Relaxed structures: In0.25Al0.625Ga0.125Sb/In0.625Ga0.375As0.5625Sb0.4375 on In0.625Ga0.375As0.5625Sb0.4375(001)

Each layer is strained to the substrate's lattice, and an alloy is one quasirandom cell.

Bulk In0.25Al0.625Ga0.125Sb, strained in its (001) plane (10 Al, 2 Ga, 4 In and 16 Sb atoms), relaxed in r2SCAN+rVV10:
32
Lattice="8.6536 0 0 0 8.6536 0 0 0 12.7392" pbc="T T T"
Al 4.383 0.016 0.779
In 8.603 0.02 0.781
Al 4.368 4.312 0.774
Ga 8.6 4.314 0.777
Sb 2.148 4.326 2.226
Sb 2.25 0.002 2.311
Sb 6.491 4.32 2.409
Sb 6.409 8.652 2.498
In 2.172 2.187 4.002
Al 6.483 2.179 4.002
In 2.167 6.466 3.998
Ga 6.476 6.467 4.002
Sb 4.421 2.174 5.645
Sb 8.563 2.163 5.632
Sb 8.563 6.489 5.636
Sb 4.41 6.479 5.652
Al 4.371 0.008 7.186
Al 8.613 0.007 7.185
Al 4.367 4.318 7.182
Al 8.61 4.319 7.183
Sb 2.164 0.08 8.685
Sb 2.172 4.249 8.662
Sb 6.494 -0.001 8.802
Sb 6.478 4.327 8.778
Al 2.181 2.18 10.329
Al 6.479 2.178 10.335
In 2.183 6.479 10.335
Al 6.475 6.475 10.333
Sb 4.343 2.163 11.923
Sb 8.645 2.254 11.856
Sb 8.562 6.405 11.93
Sb 4.425 6.492 11.999

Bulk In0.625Ga0.375As0.5625Sb0.4375, strained in its (001) plane (9 As, 6 Ga, 10 In and 7 Sb atoms), relaxed in r2SCAN+rVV10:
32
Lattice="8.6536 0 0 0 8.6536 0 0 0 12.2281" pbc="T T T"
In 4.362 4.286 0.595
In 4.273 0.035 0.702
In 8.597 4.175 0.737
In 0.067 0.123 0.84
As 2.224 0.123 2.328
Sb 6.442 0.008 2.437
Sb 2.209 4.203 2.365
Sb 6.42 4.321 2.496
In 2.252 6.618 3.842
Ga 2.287 2.025 3.865
Ga 6.365 2.127 3.977
Ga 6.383 6.531 3.983
As 4.294 2.04 5.338
Sb 0.031 2.059 5.314
As 4.385 6.617 5.436
Sb 8.585 6.606 5.432
Ga 4.343 0.052 6.849
In 4.28 4.289 6.76
In 0.09 4.296 6.946
Ga 8.625 0.051 7.004
As 2.197 0.023 8.214
As 6.448 0.127 8.316
As 2.24 4.309 8.399
Sb 6.456 4.223 8.498
In 2.259 6.541 9.777
Ga 6.467 2.021 9.936
In 2.178 2.114 9.858
In 6.398 6.649 9.884
As 4.41 2.106 11.318
As 8.564 2.095 11.319
As 4.292 6.533 11.43
Sb 0.036 6.519 11.454

A superlattice of the two layers (13 Al, 12 As, 13 Ga, 22 In and 36 Sb atoms), relaxed in r2SCAN:
96
Lattice="8.6536 0 0 0 8.6536 0 0 0 37.4464" pbc="T T T"
Al 4.355 4.323 0.719
Al 4.384 8.64 0.724
In 8.592 0.015 0.917
Ga 8.614 4.307 0.877
Sb 2.19 4.326 2.249
Sb 2.298 8.641 2.324
Sb 6.45 4.319 2.407
Sb 6.346 8.641 2.521
In 2.207 2.178 4
Al 6.453 2.18 3.993
In 2.194 6.462 4.012
Ga 6.453 6.455 4.004
Sb 8.564 2.158 5.584
Sb 8.562 6.484 5.606
Sb 4.427 2.173 5.664
Sb 4.416 6.473 5.674
Al 8.612 0.008 7.143
Al 8.609 4.309 7.141
Al 4.371 0.006 7.182
Al 4.366 4.314 7.185
Sb 2.16 4.244 8.632
Sb 2.155 0.078 8.653
Sb 6.49 4.322 8.748
Sb 6.503 8.652 8.766
Al 2.179 2.177 10.288
Al 6.481 2.172 10.29
In 2.181 6.476 10.294
Al 6.482 6.476 10.285
Sb 8.644 2.253 11.8
Sb 4.346 2.16 11.87
Sb 8.56 6.409 11.878
Sb 4.432 6.493 11.944
Al 4.382 4.312 13.449
Ga 8.59 4.313 13.443
Al 4.381 0.015 13.46
In 8.608 0.025 13.456
Sb 2.144 4.325 14.86
Sb 2.249 0.004 14.987
Sb 6.502 4.318 15.089
Sb 6.416 0.005 15.164
In 2.159 2.211 16.65
In 2.148 6.446 16.639
Al 6.498 2.173 16.676
Ga 6.495 6.478 16.665
Sb 4.399 6.473 18.249
Sb 4.411 2.196 18.256
Sb 8.574 2.168 18.294
Sb 8.572 6.493 18.295
In 4.294 0.011 19.947
In 0.044 0.012 20.046
In 4.378 4.334 19.991
In 8.588 4.324 20.044
As 2.212 0.081 21.539
Sb 2.188 4.253 21.671
Sb 6.448 8.646 21.697
Sb 6.445 4.35 21.832
Ga 2.26 2.009 23.079
In 2.255 6.645 23.146
Ga 6.383 2.116 23.235
Ga 6.373 6.555 23.29
Sb 0.036 2.047 24.57
As 4.283 2.032 24.558
As 4.38 6.624 24.728
Sb 8.581 6.617 24.713
In 4.28 4.272 26.014
Ga 4.338 0.065 26.102
In 0.094 4.29 26.197
Ga 8.627 0.056 26.267
As 2.195 0.03 27.452
As 6.448 0.136 27.553
As 2.24 4.307 27.651
Sb 6.459 4.22 27.752
In 2.251 6.554 29.007
In 2.17 2.104 29.094
In 6.404 6.665 29.121
Ga 6.469 2.008 29.178
As 4.403 2.073 30.533
As 8.567 2.07 30.554
As 4.286 6.574 30.645
Sb 0.041 6.542 30.695
In 4.356 4.29 31.945
In 4.259 0.044 32.204
In 8.601 4.168 32.153
In 0.088 0.13 32.344
Sb 2.237 4.186 33.726
Sb 6.389 4.309 33.83
Sb 6.443 0.011 33.922
As 2.229 0.14 33.876
In 2.267 6.537 35.259
Ga 2.311 2.116 35.354
Ga 6.343 2.187 35.382
Ga 6.367 6.46 35.358
Sb 8.644 2.237 36.719
As 4.338 2.151 36.848
Sb 8.567 6.409 36.78
As 4.405 6.485 36.855
